Relaxed surfaces of MnFeGa (Pnma)

Miller indices refer to the conventional cell with roughly a = 5.0 Å, b = 4.1 Å, c = 7.6 Å. A slab's termination, or an adsorbate's site, needn't be the most stable one. Unless it was free, the lattice is the bulk crystal's, which may come from another functional.

A (210) slab with N added as an adsorbate (16 Fe, 16 Ga, 16 Mn and 1 N atoms, net moment 87.7 μB), relaxed in RPBE with the first 24 atoms held:
49
Lattice="7.7301 0 0 0 9.726 0 0 0 21.2465" pbc="T T F"
Ga 2.569 0.962 5.71
Ga 1.296 5.825 5.71
Mn 1.242 3.233 6.132
Mn 2.623 8.096 6.132
Mn 5.081 0.591 6.182
Fe 0.104 0.73 6.233
Ga 6.418 2.866 6.186
Mn 6.514 5.454 6.182
Fe 3.761 5.593 6.233
Ga 5.177 7.729 6.186
Fe 3.929 3.073 6.373
Fe 7.666 7.936 6.373
Ga 2.65 4.444 8.135
Ga 1.215 9.307 8.135
Mn 2.46 1.882 8.246
Fe 0.109 4.307 8.229
Mn 1.405 6.745 8.246
Fe 3.756 9.17 8.229
Mn 5.218 4.243 8.267
Mn 6.377 9.106 8.267
Fe 7.538 1.834 8.364
Fe 4.057 6.697 8.364
Ga 5.008 1.708 8.526
Ga 6.587 6.571 8.526
Ga 1.127 3.141 10.218
Ga 2.732 8.006 10.208
Fe 3.649 3.019 10.402
Fe 0.191 7.864 10.377
Fe 4.005 0.55 10.528
Mn 1.395 0.614 10.537
Mn 6.292 2.988 10.497
Fe 7.618 5.402 10.514
Mn 2.505 5.468 10.47
Mn 5.278 7.855 10.515
Ga 6.53 0.426 10.615
Ga 5.075 5.294 10.59
Fe 0.068 1.926 12.314
Fe 3.814 6.651 12.352
Fe 4.017 4.175 12.519
Fe 7.672 8.95 12.477
Mn 2.694 9.074 12.542
Mn 1.261 4.267 12.56
Mn 6.493 6.52 12.602
Ga 1.32 6.852 12.578
N 1.229 0.536 12.667
Mn 5.195 1.602 12.651
Ga 2.682 2.076 12.761
Ga 6.46 3.941 13.026
Ga 5.191 8.736 13.047

A (210) slab with O added as an adsorbate (16 Fe, 16 Ga, 16 Mn and 1 O atoms, net moment 89.3 μB), relaxed in RPBE with the first 24 atoms held:
49
Lattice="7.7301 0 0 0 9.726 0 0 0 21.2465" pbc="T T F"
Ga 2.569 0.962 5.71
Ga 1.296 5.825 5.71
Mn 1.242 3.233 6.132
Mn 2.623 8.096 6.132
Mn 5.081 0.591 6.182
Fe 0.104 0.73 6.233
Ga 6.418 2.866 6.186
Mn 6.514 5.454 6.182
Fe 3.761 5.593 6.233
Ga 5.177 7.729 6.186
Fe 3.929 3.073 6.373
Fe 7.666 7.936 6.373
Ga 2.65 4.444 8.135
Ga 1.215 9.307 8.135
Mn 2.46 1.882 8.246
Fe 0.109 4.307 8.229
Mn 1.405 6.745 8.246
Fe 3.756 9.17 8.229
Mn 5.218 4.243 8.267
Mn 6.377 9.106 8.267
Fe 7.538 1.834 8.364
Fe 4.057 6.697 8.364
Ga 5.008 1.708 8.526
Ga 6.587 6.571 8.526
Ga 1.128 3.154 10.24
Ga 2.723 8.018 10.24
Fe 3.67 3.027 10.377
Mn 2.476 5.477 10.431
Fe 0.187 7.888 10.426
Mn 1.403 0.629 10.456
Mn 6.297 2.967 10.537
Fe 7.598 5.414 10.539
Mn 5.289 7.859 10.503
Ga 6.584 0.427 10.55
Fe 4.018 0.546 10.556
Ga 5.048 5.298 10.572
Fe 0.252 1.794 12.402
Fe 3.649 6.487 12.356
Ga 2.757 1.951 12.537
Fe 4.157 4.079 12.523
Mn 1.47 4.234 12.589
Mn 6.349 6.486 12.631
Ga 1.163 6.821 12.564
Fe 7.427 9.012 12.607
Mn 2.395 9.113 12.594
Mn 5.326 1.405 12.771
Ga 6.641 3.946 12.967
Ga 4.833 8.56 13.006
O 6.957 0.839 13.651

A (210) slab with O added as an adsorbate (16 Fe, 16 Ga, 16 Mn and 1 O atoms, net moment 89.2 μB), relaxed in RPBE with the first 24 atoms held:
49
Lattice="7.7301 0 0 0 9.726 0 0 0 21.2465" pbc="T T F"
Ga 2.569 0.962 5.71
Ga 1.296 5.825 5.71
Mn 1.242 3.233 6.132
Mn 2.623 8.096 6.132
Mn 5.081 0.591 6.182
Fe 0.104 0.73 6.233
Ga 6.418 2.866 6.186
Mn 6.514 5.454 6.182
Fe 3.761 5.593 6.233
Ga 5.177 7.729 6.186
Fe 3.929 3.073 6.373
Fe 7.666 7.936 6.373
Ga 2.65 4.444 8.135
Ga 1.215 9.307 8.135
Mn 2.46 1.882 8.246
Fe 0.109 4.307 8.229
Mn 1.405 6.745 8.246
Fe 3.756 9.17 8.229
Mn 5.218 4.243 8.267
Mn 6.377 9.106 8.267
Fe 7.538 1.834 8.364
Fe 4.057 6.697 8.364
Ga 5.008 1.708 8.526
Ga 6.587 6.571 8.526
Ga 1.135 3.152 10.228
Fe 3.683 3.04 10.345
Ga 2.719 8.03 10.285
Mn 1.356 0.635 10.426
Mn 2.434 5.474 10.443
Fe 0.177 7.886 10.401
Fe 3.974 0.55 10.537
Mn 6.324 2.974 10.528
Fe 7.565 5.388 10.533
Mn 5.298 7.847 10.529
Ga 6.54 0.436 10.59
Ga 5.012 5.293 10.561
Fe 3.612 6.543 12.333
Ga 2.725 2 12.44
Fe 0.176 1.589 12.544
Fe 4.096 4.135 12.528
Ga 1.088 6.745 12.52
Mn 5.247 1.509 12.639
Mn 1.333 4.191 12.587
Fe 7.233 8.849 12.567
Mn 6.235 6.366 12.682
Mn 2.194 9.14 12.709
Ga 6.567 3.789 13.044
Ga 4.778 8.654 13.022
O 0.652 0.125 13.643

A (210) slab with O added as an adsorbate (16 Fe, 16 Ga, 16 Mn and 1 O atoms, net moment 89.9 μB), relaxed in RPBE with the first 24 atoms held:
49
Lattice="7.7301 0 0 0 9.726 0 0 0 21.2465" pbc="T T F"
Ga 2.569 0.962 5.71
Ga 1.296 5.825 5.71
Mn 1.242 3.233 6.132
Mn 2.623 8.096 6.132
Mn 5.081 0.591 6.182
Fe 0.104 0.73 6.233
Ga 6.418 2.866 6.186
Mn 6.514 5.454 6.182
Fe 3.761 5.593 6.233
Ga 5.177 7.729 6.186
Fe 3.929 3.073 6.373
Fe 7.666 7.936 6.373
Ga 2.65 4.444 8.135
Ga 1.215 9.307 8.135
Mn 2.46 1.882 8.246
Fe 0.109 4.307 8.229
Mn 1.405 6.745 8.246
Fe 3.756 9.17 8.229
Mn 5.218 4.243 8.267
Mn 6.377 9.106 8.267
Fe 7.538 1.834 8.364
Fe 4.057 6.697 8.364
Ga 5.008 1.708 8.526
Ga 6.587 6.571 8.526
Ga 1.125 3.149 10.227
Ga 2.736 7.997 10.222
Fe 3.661 3.023 10.375
Fe 0.197 7.887 10.353
Fe 3.981 0.548 10.495
Mn 1.389 0.606 10.465
Mn 6.291 2.989 10.521
Mn 2.508 5.478 10.475
Ga 6.543 0.43 10.588
Ga 5.059 5.316 10.592
Fe 7.606 5.418 10.552
Mn 5.279 7.875 10.576
Fe 0.144 1.714 12.354
Fe 4.085 4.056 12.482
Fe 3.757 6.507 12.549
Ga 1.23 6.822 12.489
Fe 7.639 8.967 12.467
Mn 5.178 1.533 12.614
Ga 2.632 1.965 12.582
Mn 1.336 4.241 12.584
Mn 2.653 9.109 12.552
Mn 6.39 6.355 12.73
Ga 6.567 3.747 13.064
Ga 5.237 8.82 13.295
O 4.974 6.949 13.898

A (210) slab (16 Fe, 16 Ga and 16 Mn atoms, net moment 90.7 μB), relaxed in RPBE with the first 24 atoms held:
48
Lattice="7.7301 0 0 0 9.726 0 0 0 21.2465" pbc="T T F"
Ga 2.569 0.962 5.71
Ga 1.296 5.825 5.71
Mn 1.242 3.233 6.132
Mn 2.623 8.096 6.132
Mn 5.081 0.591 6.182
Fe 0.104 0.73 6.233
Ga 6.418 2.866 6.186
Mn 6.514 5.454 6.182
Fe 3.761 5.593 6.233
Ga 5.177 7.729 6.186
Fe 3.929 3.073 6.373
Fe 7.666 7.936 6.373
Ga 2.65 4.444 8.135
Ga 1.215 9.307 8.135
Mn 2.46 1.882 8.246
Fe 0.109 4.307 8.229
Mn 1.405 6.745 8.246
Fe 3.756 9.17 8.229
Mn 5.218 4.243 8.267
Mn 6.377 9.106 8.267
Fe 7.538 1.834 8.364
Fe 4.057 6.697 8.364
Ga 5.008 1.708 8.526
Ga 6.587 6.571 8.526
Ga 1.141 3.152 10.221
Ga 2.724 8.016 10.22
Fe 3.67 3.024 10.386
Fe 0.195 7.887 10.387
Mn 1.356 0.619 10.481
Fe 3.975 0.554 10.513
Mn 6.323 2.978 10.509
Fe 7.618 5.417 10.513
Mn 2.508 5.482 10.481
Mn 5.272 7.841 10.508
Ga 6.517 0.415 10.614
Ga 5.076 5.278 10.615
Fe 0.058 1.785 12.381
Fe 3.804 6.649 12.381
Fe 3.961 4.128 12.516
Fe 7.63 8.991 12.516
Mn 5.099 1.616 12.618
Ga 2.547 1.994 12.567
Mn 1.201 4.266 12.563
Mn 6.493 6.478 12.618
Ga 1.315 6.856 12.567
Mn 2.659 9.129 12.564
Ga 6.421 3.887 13.049
Ga 5.169 8.751 13.049
